Relaxed structures from a DFT study of S on C's site at the intrinsic stacking fault on (111) in C (Fd-3m)

They can include metastable forms, forms that only their symmetry keeps from distorting, and reference structures, such as a clean host or a free molecule. Many lattices were held, and may come from another functional. Learned potentials proposed many of the starting structures, and made any amorphous part.

A periodic cell with the fault and a point defect at one site (263 C and 1 S atoms), relaxed in r2SCAN:
264
Lattice="7.5537 -4.3611 0 0 8.7223 0 0 0 22.6721" pbc="T T T"
C 7.537 -4.352 1.501
C 3.76 -2.171 1.503
C 6.276 -2.17 1.5
C 2.501 0.009 1.503
C 5.017 0.011 1.5
C 7.535 0.011 1.5
C 1.241 2.191 1.501
C 3.76 2.191 1.503
C 6.278 2.191 1.503
C 2.501 4.371 1.501
C 5.02 4.372 1.503
C 1.242 6.551 1.503
C 5.017 -2.896 2.016
C 7.533 -2.896 2.011
C 3.758 -0.716 2.015
C 6.271 -0.713 2.01
C 2.499 1.465 2.014
C 5.017 1.465 2.015
C 7.534 1.465 2.016
C 1.239 3.647 2.011
C 3.759 3.647 2.014
C 6.277 3.645 2.015
C 2.5 5.825 2.015
C 1.24 8.005 2.014
C 7.524 -2.891 3.545
C 6.263 -0.708 3.544
C 1.23 3.652 3.545
C 5.011 -2.892 3.556
C 3.752 -0.713 3.553
C 2.492 1.469 3.551
C 5.012 1.469 3.554
C 7.528 1.468 3.556
C 6.272 3.649 3.554
C 3.754 3.651 3.552
C 2.494 5.828 3.554
C 1.233 8.007 3.552
C 7.513 -1.43 4.046
C 6.268 -3.619 4.066
C 5.007 -1.437 4.068
C 1.227 0.741 4.056
C 3.752 0.741 4.065
C 6.266 0.743 4.069
C 2.49 2.928 4.056
C 5.014 2.925 4.064
C 7.527 2.92 4.07
C 1.233 5.103 4.066
C 3.753 5.105 4.07
C 2.492 7.279 4.064
C 6.265 -3.617 5.608
C 5.003 -1.434 5.614
C 7.502 -1.423 5.569
C 1.217 0.747 5.584
C 3.747 0.744 5.602
C 6.262 0.746 5.614
C 2.479 2.934 5.584
C 5.01 2.928 5.601
C 7.523 2.921 5.614
C 1.229 5.106 5.608
C 3.75 5.108 5.614
C 2.488 7.282 5.602
C 3.748 -2.158 6.132
C 6.26 -2.161 6.117
C 2.481 0.011 6.095
C 5.004 0.019 6.133
C 7.519 0.021 6.117
C 1.184 2.224 6.052
C 3.749 2.208 6.095
C 6.261 2.195 6.132
C 2.49 4.382 6.118
C 5.01 4.378 6.125
C 7.522 4.375 6.118
C 1.231 6.556 6.125
C 2.467 0.027 7.617
C 1.162 2.237 7.554
C 3.728 2.211 7.617
C 3.751 -2.153 7.685
C 6.263 -2.166 7.668
C 5.006 0.018 7.688
C 7.526 0.021 7.668
C 6.258 2.19 7.685
C 2.497 4.382 7.664
C 5.014 4.375 7.67
C 7.526 4.37 7.664
C 1.237 6.554 7.67
C 2.364 1.543 7.939
C 5.016 -2.892 8.191
C 7.52 -2.894 8.159
C 3.753 -0.678 8.217
C 6.276 -0.716 8.196
C 4.982 1.451 8.217
C 7.531 1.464 8.191
C 3.757 3.65 8.175
C 6.273 3.639 8.191
C 1.231 3.658 8.159
C 2.503 5.832 8.191
C 1.236 8.006 8.176
S 2.673 1.365 9.605
C 5.058 -2.919 9.739
C 6.317 -0.739 9.745
C 0.011 1.445 9.72
C 1.272 3.63 9.72
C 3.809 3.647 9.735
C 6.308 3.621 9.74
C 0.021 5.802 9.739
C 2.537 5.811 9.74
C 1.265 7.962 9.735
C 3.829 -0.756 9.798
C 5.087 1.424 9.798
C 2.546 -1.467 10.279
C 5.074 -1.49 10.276
C 1.228 0.655 10.265
C 6.346 0.713 10.276
C 0.028 2.891 10.254
C 5.062 2.891 10.279
C 2.565 2.971 10.265
C 1.283 5.083 10.253
C 3.807 5.091 10.257
C 6.311 5.07 10.253
C 0.013 7.241 10.257
C 3.998 0.6 10.507
C 2.549 -1.472 11.844
C 5.076 -1.486 11.847
C 1.294 0.701 11.835
C 6.343 0.709 11.847
C 0.035 2.888 11.825
C 2.558 2.89 11.835
C 5.067 2.89 11.844
C 1.292 5.071 11.826
C 3.809 5.075 11.829
C 6.326 5.068 11.826
C 0.028 7.247 11.829
C 3.879 0.668 11.936
C 0.033 1.436 12.348
C 1.291 3.615 12.348
C 3.822 -0.771 12.409
C 6.332 -0.748 12.358
C 2.56 1.43 12.37
C 5.097 1.438 12.408
C 3.811 3.62 12.357
C 6.326 3.618 12.354
C 0.038 5.795 12.358
C 2.548 5.796 12.354
C 5.072 5.792 12.358
C 1.289 7.974 12.357
C 3.804 -0.758 13.946
C 1.285 -0.742 13.921
C 6.322 -0.742 13.923
C 0.026 1.439 13.915
C 2.539 1.441 13.926
C 5.076 1.446 13.946
C 1.284 3.62 13.915
C 3.803 3.62 13.921
C 6.323 3.621 13.919
C 0.031 5.801 13.922
C 2.543 5.797 13.919
C 5.064 5.795 13.922
C 6.32 -3.649 14.436
C 5.064 -1.474 14.448
C 1.282 0.714 14.438
C 3.804 0.712 14.448
C 6.326 0.713 14.448
C 0.025 2.893 14.435
C 2.541 2.895 14.438
C 5.063 2.898 14.446
C 1.285 5.073 14.436
C 3.801 5.073 14.437
C 2.54 7.25 14.446
C 0.026 7.255 14.437
C 6.314 -3.645 15.975
C 5.057 -1.467 15.98
C 1.276 0.716 15.975
C 3.795 0.717 15.979
C 6.317 0.715 15.98
C 0.019 2.896 15.974
C 2.536 2.898 15.975
C 5.055 2.901 15.979
C 1.278 5.077 15.975
C 3.795 5.077 15.975
C 0.018 7.258 15.975
C 2.533 7.256 15.979
C 6.313 -2.191 16.49
C 0.016 -0.009 16.488
C 2.533 -0.01 16.489
C 5.054 -0.01 16.49
C 1.275 2.171 16.487
C 3.793 2.173 16.489
C 6.312 2.172 16.49
C 0.018 4.351 16.49
C 2.534 4.352 16.488
C 5.053 4.353 16.49
C 1.274 6.531 16.49
C 3.793 6.531 16.49
C 3.786 -2.186 18.026
C 6.306 -2.187 18.027
C 0.01 -0.005 18.026
C 2.527 -0.006 18.026
C 5.046 -0.006 18.027
C 1.269 2.175 18.026
C 3.786 2.176 18.026
C 6.305 2.175 18.026
C 0.011 4.355 18.027
C 2.528 4.356 18.026
C 5.046 4.357 18.027
C 1.268 6.536 18.027
C 5.044 -2.911 18.539
C 1.266 -0.731 18.538
C 3.784 -0.731 18.538
C 6.303 -0.731 18.539
C 0.008 1.449 18.539
C 2.525 1.45 18.538
C 5.044 1.45 18.538
C 1.267 3.63 18.539
C 3.785 3.631 18.538
C 6.303 3.63 18.538
C 0.008 5.81 18.539
C 2.525 5.81 18.538
C 5.037 -2.907 20.076
C 1.259 -0.727 20.076
C 3.777 -0.727 20.075
C 6.296 -0.727 20.076
C 0.001 1.453 20.076
C 2.518 1.454 20.075
C 5.036 1.454 20.075
C 1.26 3.634 20.076
C 3.778 3.634 20.076
C 6.296 3.634 20.076
C 0.001 5.814 20.076
C 2.519 5.815 20.076
C 6.294 -3.633 20.587
C 2.516 -1.453 20.588
C 5.034 -1.453 20.587
C 7.552 -1.453 20.588
C 1.258 0.728 20.588
C 3.775 0.728 20.587
C 6.293 0.728 20.587
C 2.517 2.908 20.588
C 5.035 2.909 20.588
C 7.552 2.908 20.588
C 1.258 5.089 20.587
C 3.776 5.089 20.588
C 6.287 -3.629 22.125
C 2.51 -1.449 22.125
C 5.027 -1.448 22.124
C 7.545 -1.449 22.125
C 1.251 0.732 22.125
C 3.768 0.732 22.124
C 6.286 0.732 22.124
C 2.51 2.912 22.125
C 5.028 2.913 22.125
C 7.546 2.912 22.125
C 1.251 5.093 22.125
C 3.769 5.093 22.125
C 7.544 -4.356 22.637
C 3.767 -2.175 22.637
C 6.284 -2.174 22.636
C 2.508 0.006 22.637
C 5.024 0.007 22.636
C 7.543 0.007 22.636
C 1.249 2.187 22.637
C 3.767 2.187 22.637
C 6.285 2.187 22.637
C 2.508 4.367 22.637
C 5.026 4.368 22.637
C 1.249 6.547 22.637

A periodic cell with the fault and a point defect at one site (263 C and 1 S atoms), relaxed in r2SCAN:
264
Lattice="7.5537 -4.3611 0 0 8.7223 0 0 0 22.6721" pbc="T T T"
C 3.781 -2.178 1.507
C 6.299 -2.177 1.507
C 0.005 0.004 1.506
C 2.522 0.003 1.508
C 5.04 0.003 1.507
C 1.263 2.184 1.508
C 3.781 2.184 1.507
C 6.3 2.184 1.507
C 0.004 4.365 1.507
C 2.522 4.365 1.507
C 5.041 4.365 1.507
C 1.263 6.545 1.507
C 5.041 -2.904 2.021
C 1.264 -0.723 2.02
C 3.782 -0.724 2.02
C 6.299 -0.723 2.02
C 0.005 1.458 2.02
C 2.522 1.457 2.021
C 5.041 1.458 2.019
C 1.263 3.639 2.02
C 3.782 3.639 2.019
C 6.301 3.639 2.018
C 0.005 5.819 2.021
C 2.522 5.818 2.02
C 5.042 -2.903 3.562
C 1.265 -0.723 3.56
C 3.784 -0.724 3.56
C 6.3 -0.722 3.56
C 0.006 1.459 3.56
C 2.524 1.458 3.561
C 5.044 1.459 3.558
C 1.264 3.64 3.56
C 3.785 3.641 3.558
C 6.304 3.641 3.557
C 0.007 5.82 3.562
C 2.524 5.819 3.56
C 6.302 -3.629 4.075
C 2.524 -1.451 4.072
C 5.043 -1.45 4.075
C 1.265 0.731 4.074
C 3.786 0.731 4.071
C 6.302 0.731 4.074
C 0.005 2.913 4.072
C 2.525 2.915 4.071
C 5.049 2.916 4.066
C 1.265 5.093 4.076
C 3.783 5.094 4.074
C 0.008 7.274 4.075
C 6.303 -3.628 5.617
C 2.525 -1.452 5.611
C 5.044 -1.45 5.618
C 1.264 0.731 5.614
C 3.791 0.732 5.607
C 6.304 0.732 5.616
C 0.004 2.914 5.611
C 2.529 2.918 5.607
C 5.055 2.919 5.598
C 1.266 5.094 5.618
C 3.785 5.095 5.616
C 0.009 7.274 5.617
C 3.784 -2.175 6.131
C 6.303 -2.177 6.134
C 0.006 0.004 6.135
C 2.528 -0.002 6.116
C 5.047 0.003 6.13
C 1.261 2.191 6.116
C 3.807 2.199 6.095
C 6.306 2.186 6.128
C 0.007 4.365 6.131
C 2.525 4.37 6.13
C 5.046 4.37 6.127
C 1.266 6.548 6.134
C 3.817 2.204 7.619
C 3.782 -2.175 7.674
C 6.304 -2.18 7.681
C 0.004 0.003 7.682
C 2.526 -0.008 7.652
C 5.049 0.001 7.674
C 1.255 2.193 7.652
C 6.306 2.184 7.672
C 0.006 4.364 7.674
C 2.524 4.374 7.674
C 5.044 4.371 7.672
C 1.264 6.551 7.681
C 2.566 1.482 8.038
C 5.037 -2.901 8.193
C 1.255 -0.716 8.206
C 3.789 -0.724 8.189
C 6.305 -0.73 8.195
C 0.007 1.446 8.206
C 5.057 1.454 8.181
C 1.267 3.644 8.189
C 6.294 3.634 8.195
C 3.787 3.653 8.181
C 0.006 5.814 8.192
C 2.52 5.826 8.196
C 3.792 -0.748 9.742
C 6.301 -0.738 9.741
C 5.09 1.447 9.737
C 7.547 1.428 9.737
S 2.567 1.483 9.708
C 6.28 3.626 9.738
C 1.248 3.659 9.742
C 3.798 3.686 9.737
C 2.511 5.827 9.742
C 5.009 5.822 9.737
C 7.492 -2.939 9.767
C 1.201 7.959 9.767
C 5.044 -1.468 10.258
C 2.505 -1.444 10.271
C 3.916 0.675 10.292
C 6.324 0.708 10.257
C 0.001 2.892 10.271
C 5.039 2.91 10.261
C 7.529 2.858 10.259
C 2.542 3.054 10.292
C 1.25 5.103 10.258
C 3.774 5.123 10.257
C 6.239 5.092 10.259
C 0.867 0.501 10.447
C 5.034 -1.459 11.828
C 7.551 -1.462 11.833
C 1.143 0.661 11.829
C 3.797 0.721 11.847
C 6.302 0.717 11.828
C 2.523 2.929 11.847
C 5.034 2.907 11.827
C 7.541 2.883 11.829
C 1.253 5.09 11.828
C 3.771 5.1 11.827
C 6.266 5.09 11.83
C 2.509 7.271 11.833
C 6.292 -0.731 12.35
C 2.534 1.464 12.336
C 6.287 3.63 12.348
C 2.512 5.815 12.35
C 7.521 -2.912 12.375
C 3.774 -0.732 12.354
C 7.546 1.442 12.355
C 5.046 1.451 12.354
C 1.253 3.635 12.354
C 3.779 3.646 12.354
C 5.021 5.815 12.355
C 1.238 7.97 12.375
C 7.54 -2.906 13.922
C 3.773 -0.729 13.915
C 6.29 -0.729 13.914
C 7.549 1.448 13.917
C 2.518 1.455 13.899
C 5.036 1.453 13.914
C 1.254 3.633 13.915
C 3.776 3.636 13.914
C 6.291 3.632 13.913
C 2.514 5.813 13.914
C 5.028 5.815 13.917
C 1.253 7.984 13.922
C 5.032 -1.455 14.433
C 7.548 -1.455 14.435
C 1.253 0.724 14.426
C 3.774 0.727 14.428
C 6.292 0.724 14.433
C 2.516 2.906 14.428
C 5.034 2.907 14.432
C 7.548 2.903 14.436
C 1.255 5.086 14.433
C 3.773 5.088 14.433
C 6.287 5.086 14.436
C 2.514 7.265 14.435
C 5.033 -1.454 15.971
C 7.551 -1.453 15.971
C 1.257 0.726 15.966
C 3.774 0.727 15.968
C 6.292 0.726 15.971
C 2.516 2.906 15.968
C 5.033 2.907 15.97
C 7.55 2.905 15.972
C 1.257 5.087 15.971
C 3.774 5.087 15.971
C 6.29 5.086 15.972
C 2.517 7.267 15.971
C 6.292 -2.181 16.484
C 2.516 0 16.482
C 5.033 0 16.483
C 7.552 0 16.485
C 1.257 2.18 16.482
C 3.775 2.18 16.482
C 6.292 2.18 16.485
C 2.516 4.36 16.483
C 5.033 4.36 16.485
C 7.551 4.361 16.482
C 1.257 6.541 16.484
C 3.775 6.541 16.485
C 3.776 -2.18 18.023
C 6.294 -2.18 18.023
C -0.001 0.001 18.022
C 2.517 0.001 18.022
C 5.035 0.001 18.023
C 7.553 0.001 18.023
C 1.258 2.181 18.022
C 3.776 2.181 18.022
C 6.293 2.181 18.023
C 2.517 4.361 18.023
C 5.034 4.361 18.023
C 1.258 6.542 18.023
C 5.036 -2.907 18.536
C 1.259 -0.726 18.535
C 3.776 -0.726 18.535
C 6.294 -0.726 18.536
C 0 1.454 18.535
C 2.517 1.454 18.535
C 5.035 1.454 18.536
C 1.258 3.635 18.535
C 3.776 3.635 18.536
C 6.294 3.635 18.535
C 0 5.816 18.536
C 2.518 5.815 18.536
C 5.037 -2.906 20.075
C 1.26 -0.725 20.074
C 3.778 -0.725 20.075
C 6.296 -0.725 20.075
C 0.001 1.455 20.075
C 2.519 1.455 20.074
C 5.036 1.455 20.075
C 1.26 3.636 20.075
C 3.778 3.636 20.075
C 6.296 3.636 20.075
C 0.001 5.817 20.075
C 2.519 5.816 20.075
C 6.296 -3.632 20.587
C 2.519 -1.452 20.587
C 5.037 -1.452 20.587
C 1.261 0.729 20.587
C 3.778 0.729 20.588
C 6.296 0.729 20.587
C 0.001 2.909 20.587
C 2.519 2.909 20.587
C 5.037 2.909 20.587
C 1.26 5.09 20.588
C 3.778 5.09 20.587
C 0.002 7.271 20.587
C 6.297 -3.632 22.126
C 2.52 -1.451 22.127
C 5.038 -1.451 22.127
C 1.262 0.73 22.127
C 3.779 0.729 22.127
C 6.297 0.729 22.127
C 0.002 2.91 22.127
C 2.52 2.91 22.127
C 5.038 2.91 22.127
C 1.261 5.09 22.127
C 3.779 5.09 22.127
C 0.003 7.271 22.126
C 3.78 -2.178 22.64
C 6.297 -2.178 22.64
C 0.003 0.003 22.639
C 2.521 0.003 22.64
C 5.038 0.003 22.64
C 1.262 2.183 22.64
C 3.78 2.183 22.64
C 6.298 2.183 22.64
C 0.003 4.364 22.64
C 2.521 4.364 22.64
C 5.039 4.364 22.639
C 1.262 6.544 22.64

A periodic cell with the fault and a point defect at one site (263 C and 1 S atoms), relaxed in r2SCAN:
264
Lattice="7.5537 -4.3611 0 0 8.7223 0 0 0 22.6721" pbc="T T T"
C 7.551 -4.359 1.512
C 3.774 -2.178 1.512
C 6.292 -2.179 1.511
C 2.515 0.002 1.513
C 5.032 0.002 1.512
C 7.55 0.002 1.511
C 1.256 2.182 1.512
C 3.774 2.183 1.513
C 6.291 2.182 1.512
C 2.515 4.363 1.512
C 5.033 4.363 1.512
C 1.256 6.543 1.512
C 5.032 -2.905 2.026
C 7.55 -2.905 2.025
C 1.255 -0.725 2.026
C 3.773 -0.724 2.027
C 6.29 -0.724 2.025
C 2.515 1.456 2.027
C 5.032 1.456 2.027
C 7.55 1.455 2.026
C 1.256 3.636 2.025
C 3.773 3.637 2.026
C 6.291 3.636 2.026
C 2.515 5.817 2.026
C 5.031 -2.904 3.567
C 7.549 -2.904 3.565
C 1.254 -0.725 3.567
C 3.772 -0.724 3.569
C 6.289 -0.723 3.565
C 2.513 1.457 3.569
C 5.031 1.457 3.569
C 7.549 1.456 3.567
C 1.254 3.637 3.565
C 3.772 3.638 3.567
C 6.29 3.637 3.567
C 2.513 5.818 3.567
C 6.29 -3.631 4.079
C 2.512 -1.451 4.082
C 5.031 -1.45 4.082
C 7.546 -1.449 4.077
C 1.253 0.73 4.081
C 3.771 0.73 4.085
C 6.289 0.73 4.082
C 2.513 2.911 4.081
C 5.031 2.911 4.081
C 7.548 2.909 4.081
C 1.254 5.09 4.079
C 3.773 5.092 4.081
C 6.29 -3.63 5.62
C 5.03 -1.449 5.624
C 7.544 -1.448 5.615
C 1.249 0.73 5.623
C 3.77 0.731 5.63
C 6.288 0.73 5.624
C 2.51 2.915 5.623
C 5.03 2.913 5.623
C 7.546 2.908 5.622
C 1.253 5.09 5.62
C 3.773 5.095 5.622
C 2.51 7.271 5.623
C 3.771 -2.173 6.138
C 6.289 -2.176 6.135
C 2.506 0.001 6.139
C 5.03 0.004 6.142
C 7.548 0.003 6.135
C 1.241 2.191 6.126
C 3.77 2.191 6.139
C 6.286 2.182 6.138
C 2.515 4.369 6.136
C 5.034 4.37 6.134
C 7.545 4.36 6.136
C 1.251 6.54 6.134
C 3.772 -2.17 7.681
C 6.291 -2.178 7.678
C 2.5 -0.004 7.687
C 5.03 0.003 7.687
C 7.55 0.002 7.677
C 1.234 2.195 7.666
C 3.772 2.198 7.687
C 6.283 2.18 7.681
C 2.522 4.376 7.677
C 5.038 4.375 7.673
C 7.543 4.351 7.677
C 1.248 6.533 7.672
C 2.484 1.473 8.131
C 5.036 -2.891 8.193
C 7.542 -2.922 8.194
C 3.77 -0.716 8.203
C 6.298 -0.728 8.198
C 7.54 1.445 8.193
C 5.024 1.455 8.203
C 6.285 3.631 8.195
C 1.266 3.652 8.194
C 3.789 3.67 8.194
C 2.517 5.825 8.195
C 1.234 7.967 8.194
C 7.521 -2.966 9.738
C 5.049 -2.868 9.738
C 3.774 -0.729 9.745
C 6.313 -0.737 9.74
C 7.526 1.424 9.738
C 5.037 1.457 9.745
C 6.288 3.617 9.739
C 1.294 3.693 9.738
C 3.852 3.758 9.738
C 2.529 5.83 9.739
C 1.19 7.869 9.738
S 2.376 1.536 9.868
C 5.059 -1.445 10.26
C 1.071 0.465 10.286
C 3.831 0.696 10.312
C 6.299 0.703 10.26
C 7.513 2.829 10.255
C 0.052 2.878 10.264
C 5.047 2.926 10.262
C 2.651 3.202 10.286
C 1.253 5.112 10.256
C 6.271 5.082 10.256
C 3.825 5.163 10.255
C 2.508 7.25 10.262
C 5.054 -1.454 11.827
C 1.216 0.647 11.817
C 3.801 0.713 11.849
C 6.304 0.712 11.827
C 0.031 2.89 11.818
C 5.046 2.911 11.828
C 7.545 2.872 11.826
C 2.566 2.986 11.817
C 1.263 5.091 11.823
C 3.803 5.114 11.826
C 6.294 5.083 11.824
C 2.521 7.258 11.828
C 6.312 -0.736 12.344
C 0.003 1.433 12.344
C 2.517 1.455 12.282
C 1.278 3.643 12.344
C 6.3 3.625 12.347
C 2.529 5.815 12.347
C 5.049 -2.9 12.351
C 3.787 -0.736 12.355
C 5.048 1.45 12.355
C 3.805 3.661 12.358
C 0 5.8 12.351
C 1.25 7.958 12.358
C 5.044 -2.907 13.913
C 3.782 -0.732 13.913
C 6.303 -0.732 13.909
C 0.004 1.447 13.906
C 2.517 1.455 13.885
C 5.043 1.452 13.913
C 1.267 3.635 13.906
C 3.79 3.64 13.914
C 6.301 3.63 13.911
C 0.004 5.808 13.913
C 2.525 5.812 13.911
C 1.261 7.982 13.914
C 6.3 -3.637 14.429
C 5.043 -1.456 14.43
C 1.264 0.722 14.418
C 3.778 0.726 14.418
C 6.3 0.722 14.43
C 0.008 2.903 14.424
C 2.525 2.906 14.417
C 5.043 2.906 14.431
C 1.264 5.085 14.429
C 3.784 5.089 14.432
C 0.004 7.262 14.432
C 2.523 7.263 14.431
C 6.299 -3.636 15.967
C 2.522 -1.456 15.969
C 5.041 -1.455 15.968
C 1.264 0.725 15.962
C 3.778 0.726 15.962
C 6.298 0.724 15.968
C 0.005 2.905 15.965
C 2.523 2.904 15.962
C 5.04 2.906 15.969
C 1.263 5.086 15.967
C 3.782 5.088 15.969
C 0.003 7.265 15.969
C 3.781 -2.182 16.483
C 6.299 -2.182 16.481
C 0.004 -0.002 16.479
C 2.521 -0.001 16.479
C 5.038 -0.001 16.479
C 1.264 2.178 16.477
C 3.78 2.179 16.479
C 6.298 2.178 16.483
C 0.004 4.358 16.481
C 2.522 4.359 16.479
C 5.04 4.36 16.482
C 1.263 6.539 16.482
C 3.779 -2.181 18.022
C 6.297 -2.181 18.021
C 0.003 -0.001 18.021
C 2.52 -0.001 18.02
C 5.037 -0.001 18.021
C 1.262 2.179 18.02
C 3.778 2.179 18.02
C 6.297 2.179 18.022
C 0.002 4.359 18.021
C 2.52 4.359 18.021
C 5.038 4.36 18.022
C 1.261 6.54 18.022
C 5.038 -2.908 18.535
C 1.261 -0.728 18.535
C 3.778 -0.727 18.535
C 6.296 -0.728 18.534
C 0.002 1.453 18.534
C 2.519 1.453 18.534
C 5.037 1.453 18.535
C 1.261 3.633 18.534
C 3.779 3.633 18.535
C 6.297 3.633 18.535
C 0.002 5.813 18.535
C 2.52 5.814 18.535
C 5.036 -2.908 20.076
C 1.259 -0.727 20.075
C 3.777 -0.727 20.076
C 6.295 -0.727 20.075
C 0 1.453 20.075
C 2.518 1.453 20.075
C 5.036 1.453 20.075
C 1.259 3.634 20.075
C 3.777 3.634 20.075
C 6.295 3.634 20.076
C 0 5.814 20.076
C 2.518 5.814 20.075
C 6.295 -3.634 20.589
C 2.517 -1.454 20.589
C 5.035 -1.454 20.589
C 1.259 0.727 20.589
C 3.776 0.727 20.589
C 6.294 0.727 20.589
C 0 2.907 20.588
C 2.518 2.907 20.589
C 5.035 2.907 20.589
C 1.259 5.088 20.589
C 3.777 5.088 20.589
C 0 7.268 20.589
C 6.293 -3.633 22.13
C 2.516 -1.453 22.13
C 5.034 -1.453 22.13
C 7.552 -1.453 22.129
C 1.258 0.728 22.13
C 3.775 0.728 22.13
C 6.293 0.728 22.13
C 2.517 2.908 22.13
C 5.034 2.908 22.13
C 7.552 2.908 22.13
C 1.258 5.089 22.13
C 3.775 5.089 22.13
C 7.552 -4.36 22.643
C 3.775 -2.179 22.643
C 6.293 -2.179 22.643
C 2.516 0.001 22.643
C 5.034 0.001 22.643
C 7.552 0.001 22.643
C 1.257 2.182 22.643
C 3.775 2.182 22.643
C 6.293 2.182 22.643
C 2.516 4.362 22.643
C 5.034 4.362 22.643
C 1.257 6.543 22.643
